Relaxed surfaces of BaGa2O4 (P63)

Miller indices refer to the conventional cell with roughly a = 10.8 Å, c = 8.8 Å. A slab's termination, or an adsorbate's site, needn't be the most stable one. Unless it was free, the lattice is the bulk crystal's, which may come from another functional.

A (10-11) slab (16 Ba, 32 Ga and 64 O atoms), relaxed in r2SCAN with the first 45 atoms held:
112
Lattice="10.7188 0 0 5.3594 12.8133 0 0 0 28.3936" pbc="T T F"
O 2.852 0.426 12.033
O 7.118 3.671 11.98
O 11.602 10.062 11.996
Ga 5.359 4 12.32
O 6.334 10.332 12.25
Ga 10.854 3.965 12.416
Ba 10.719 0.037 12.644
Ga 8.141 2.279 12.612
Ba 2.819 6.256 12.583
Ba 7.888 6.271 12.568
O 3.679 8.73 12.57
Ba 10.707 12.609 12.634
Ga 2.715 2.108 12.775
O 4.477 2.573 13.026
O 8.961 8.963 13.041
O 9.744 2.814 13.308
Ga 10.719 9.286 13.387
Ga 5.224 9.384 13.356
O 5.359 5.29 13.676
O 7.337 1.078 13.755
O 11.536 5.005 13.772
O 11.594 7.855 14.095
O 1.833 1.737 14.333
O 6.142 8.077 14.299
O 4.542 10.686 14.462
O 10.719 10.576 14.742
Ga 10.856 6.345 14.84
O 9.017 6.248 14.932
Ga 5.359 6.575 15.026
O 4.375 0.465 15.446
Ga 8.051 0.787 15.44
O 9.861 0.514 15.496
O 3.592 6.841 15.475
Ga 2.533 0.617 15.601
Ba 5.372 3.083 15.601
Ba 8.191 9.421 15.667
Ba 13.259 9.437 15.652
Ba 10.719 3.081 15.843
O 7.061 11.783 15.761
Ga 5.223 11.686 15.853
Ga 10.719 11.86 16.092
O 7.867 2.452 16.201
O 6.344 5.859 16.409
O 12.486 12.296 16.38
O 11.577 5.906 16.461
O 7.863 8.85 8.132
O 3.672 5.896 8.292
O 8.969 0.836 8.58
O 5.548 2.722 8.666
O 9.708 6.61 8.892
O 3.509 0.716 9.042
Ga 7.984 7.306 9.03
Ga 5.258 1.072 9.108
O 10.701 3.396 9.121
O 6.843 5.866 9.078
Ba 10.216 9.513 9.096
Ba 2.857 3.548 9.177
Ba 7.816 3.551 9.218
Ga 13.489 7.165 9.344
Ba 5.769 9.791 9.407
Ga 10.345 1.627 9.515
Ga 5.099 5.997 9.516
O 12.71 8.785 9.713
Ga 10.651 5.316 9.759
O 0.757 0.274 10.013
O 11.678 12.699 9.952
Ga 13.543 12.747 9.988
O 12.353 5.876 10.133
O 4.463 7.632 10.094
Ga 7.895 12.677 10.319
O 8.449 10.913 10.444
O 14.19 11.206 10.74
O 7.649 8.084 10.754
O 4.572 4.788 10.872
O 8.854 1.38 11.093
O 9.769 4.937 11.312
Ga 13.305 9.659 11.308
O 1.677 3.186 11.718
Ga 7.938 9.64 11.702
Ga 8.188 6.02 16.554
Ga 2.685 5.958 16.831
O 1.923 1.443 17.238
O 3.334 4.249 17.216
O 4.652 10.652 17.268
O 8.616 7.598 17.368
O 9.881 10.861 17.383
O 8.949 4.656 17.567
Ga 8.166 3.014 17.912
O 12.526 9.495 18.166
Ga 2.694 2.876 18.262
O 3.212 6.926 18.409
O 9.332 1.714 18.461
O 6.435 3.381 18.458
Ga 11.09 1.351 18.725
Ga 10.854 10.038 18.797
Ga 5.623 10.629 18.827
Ga 13.949 8.677 18.855
O 7.298 9.913 18.854
Ba 5.685 5.811 19.025
Ba 10.381 6.095 19.096
Ga 8.201 8.321 19.08
O 11.834 2.986 19.184
O 3.985 2.021 19.264
O 5.866 12.444 19.345
Ba 8.675 12.204 19.415
Ba 13.376 12.253 19.412
O 9.979 8.624 19.533
Ga 5.738 2.136 19.604
O 4.402 9.591 19.818
O 11.031 11.486 19.842
O 7.698 6.789 19.871
O 6.912 1.353 20.556

A (10-12) slab (24 Ba, 48 Ga and 96 O atoms), relaxed in r2SCAN with the first 62 atoms held:
168
Lattice="10.7188 0 0 0 20.5594 0 0 0 27.8267" pbc="T T F"
Ga 8.027 12.645 11.783
Ba 2.831 16.383 11.888
Ba 7.9 16.402 11.879
Ba 2.819 5.952 11.96
Ba 7.888 5.971 11.951
Ga 2.645 9.684 12.063
O 1.833 1.113 12.216
Ga 7.937 9.47 12.165
O 3.527 11.271 12.274
O 0.883 9.751 12.586
O 0.818 4.393 12.701
O 5.359 4.694 12.698
O 3.679 8.307 12.718
O 1.701 18.598 12.712
Ga 10.582 18.477 12.77
O 6.334 9.929 12.912
O 4.375 20.117 12.878
O 9.861 20.148 12.941
O 3.325 14.038 13.002
Ga 8.051 20.425 12.973
Ga 5.359 18.569 13.051
Ga 2.533 20.213 13.073
O 8.961 8.382 13.238
O 7.127 18.892 13.461
O 8.212 12.76 13.611
Ga 0 8.582 13.667
Ga 5.224 8.684 13.668
Ba 5.372 1.997 13.841
O 0.875 7.002 13.895
O 9.843 17.241 13.914
Ba 10.707 11.974 13.986
Ba 0 1.92 14.07
Ga 0.137 5.334 14.133
Ba 5.359 12.2 14.07
O 7.867 1.211 14.214
O 9.017 5.213 14.189
O 6.142 7.148 14.157
O 7.039 15.504 14.184
O 4.577 17.352 14.193
Ga 5.359 5.495 14.381
O 1.758 15.86 14.571
Ga 2.782 14.341 14.738
Ga 8.074 14.127 14.84
O 2.035 20.492 14.823
O 3.592 5.608 14.89
Ga 0 16.067 14.996
O 4.542 9.577 15.125
Ga 5.495 16.004 15.076
O 9.836 14.491 15.222
O 3.381 2.586 15.44
O 0 9.385 15.356
O 0.858 4.413 15.537
O 6.344 4.383 15.473
O 1.978 12.843 15.45
O 4.385 14.632 15.565
Ga 8.186 4.474 15.671
Ga 2.668 4.263 15.771
Ba 2.54 8.02 15.867
Ba 8.191 8 15.876
Ba 2.528 18.148 15.939
Ba 8.178 18.128 15.948
Ga 8.004 1.302 16.051
Ba 8.408 4.254 8.168
Ba 8.225 14.235 8.231
O 6.189 17.967 8.361
O 7.44 6.721 8.521
O 8.139 10.012 8.509
Ga 7.967 18.19 8.549
O 6.194 12.941 8.674
O 9.081 16.787 8.679
O 4.759 8.279 8.811
O 10.392 13.141 8.824
O 8.224 19.876 8.862
Ga 8.304 8.334 8.971
O 0.827 18.611 8.995
O 8.742 2.159 9.1
O 10.131 8.026 9.092
O 2.081 6.644 9.449
Ga 3.091 8.143 9.367
Ga 2.502 19.016 9.406
Ga 0.297 6.593 9.535
Ga 5.946 7.078 9.506
O 3.505 17.563 9.509
Ba 10.614 10.795 9.618
O 2.996 0.162 9.656
Ba 5.933 10.73 9.66
Ga 5.281 17.113 9.687
Ga 10.591 17.183 9.72
Ba 5.772 20.395 9.835
O 1.45 2.928 10.04
O 6.044 15.518 10.048
Ba 10.24 0.175 10.062
O 10.14 5.156 10.112
Ga 5.402 13.786 10.085
O 4.934 5.759 10.21
O 2.376 9.519 10.187
O 3.599 13.68 10.234
Ga 0.026 13.984 10.393
O 0.681 15.717 10.431
O 7.068 3.867 10.489
Ga 2.682 1.748 10.706
O 7.279 8.215 10.696
Ga 8.085 2.334 10.787
O 4.374 2.519 10.867
Ga 5.311 4.077 10.936
O 8.942 14.058 11.028
Ga 0.201 3.684 11.104
O 9.809 18.083 11.131
O 5.632 18.009 11.295
O 8.704 10.939 11.437
O 7.332 0.825 11.53
O 0.96 12.822 11.526
O 6.22 12.804 11.503
Ga 2.82 12.873 11.654
O 9.56 2.696 11.793
Ga 2.584 1.055 16.184
O 7.215 13.192 16.184
O 8.874 2.905 16.259
O 6.203 1.281 16.41
O 6.273 16.42 16.727
O 10.477 16.721 16.702
Ga 5.145 10.086 16.792
O 6.994 10.07 16.782
O 9 20.482 16.756
O 0.95 1.487 16.897
O 9.64 11.628 16.857
O 8.7 5.786 16.963
Ga 0.101 10.256 16.991
Ga 2.723 12.256 17.045
Ga 7.81 11.724 17.092
O 4.498 11.763 17.085
O 3.65 20.451 17.075
O 1.777 10.717 17.442
Ga 5.345 0.13 17.643
Ga 10.628 0.186 17.731
O 2.818 4.306 17.677
O 6.167 19.032 17.734
O 4.552 8.613 17.787
Ba 10.331 14.067 17.808
O 0.774 19.13 17.86
O 3.705 16.819 18.024
O 10.047 8.957 18.148
Ga 5.469 17.394 18.096
Ba 5.586 3.264 18.165
O 2.605 13.785 18.212
Ba 5.792 14.014 18.167
Ba 10.405 3.359 18.284
O 1.741 7.128 18.285
Ga 0.042 17.553 18.34
Ga 2.544 15.559 18.476
Ga 2.902 5.804 18.566
Ga 0.008 7.381 18.649
Ga 5.43 7.395 18.701
Ga 8.197 5.774 18.771
O 7.187 7.415 18.896
O 7.381 11.872 18.861
O 8.323 14.744 19.002
O 0.989 16.145 19.115
O 9.073 17.806 19.089
O 5.816 1.005 19.168
O 9.938 1.061 19.174
O 7.649 4.167 19.178
Ga 7.957 16.412 19.318
O 4.458 6.067 19.385
O 9.827 6.23 19.601
O 6.219 16.728 19.637
Ba 7.904 20.293 19.644
Ba 8.051 9.827 19.657
